Relaxed structures: Fe7InCN

The C and N atoms of Fe7InCN were arranged in different patterns on the sites that they share. All patterns used one cell of 20 atoms with 4 of these sites, and the atoms and the lattice relaxed.

Fe7InCN (F-43m), spin-polarized, relaxed in PBEsol:
{"group": "F-43m", "cell": {"a": 7.493}, "sites": [["C", "4c", 0.25, 0.25, 0.25], ["Fe", "4a", 0, 0, 0], ["Fe", "24g", 0.0014, 0.25, 0.75], ["In", "4b", 0, 0, 0.5], ["N", "4d", 0.25, 0.25, 0.75]]}
